Relaxed crystal structures

Zr3Co4Sn3 (Imm2), relaxed in r2SCAN:
{"group": "Imm2", "cell": {"a": 4.343, "b": 13.058, "c": 6.211}, "sites": [["Co", "2a", 0, 0, 0.0074], ["Co", "2a", 0, 0, 0.5], ["Co", "4d", 0, 0.3399, 0.5027], ["Zr", "2b", 0, 0.5, 0.2376], ["Zr", "4d", 0, 0.1715, 0.2595], ["Sn", "2b", 0, 0.5, 0.7575], ["Sn", "4d", 0, 0.1682, 0.7501]]}

MgZrFeSn (F-43m), relaxed in r2SCAN:
{"group": "F-43m", "cell": {"a": 6.549}, "sites": [["Zr", "4a", 0, 0, 0], ["Sn", "4b", 0.5, 0.5, 0.5], ["Fe", "4c", 0.25, 0.25, 0.25], ["Mg", "4d", 0.75, 0.75, 0.75]]}
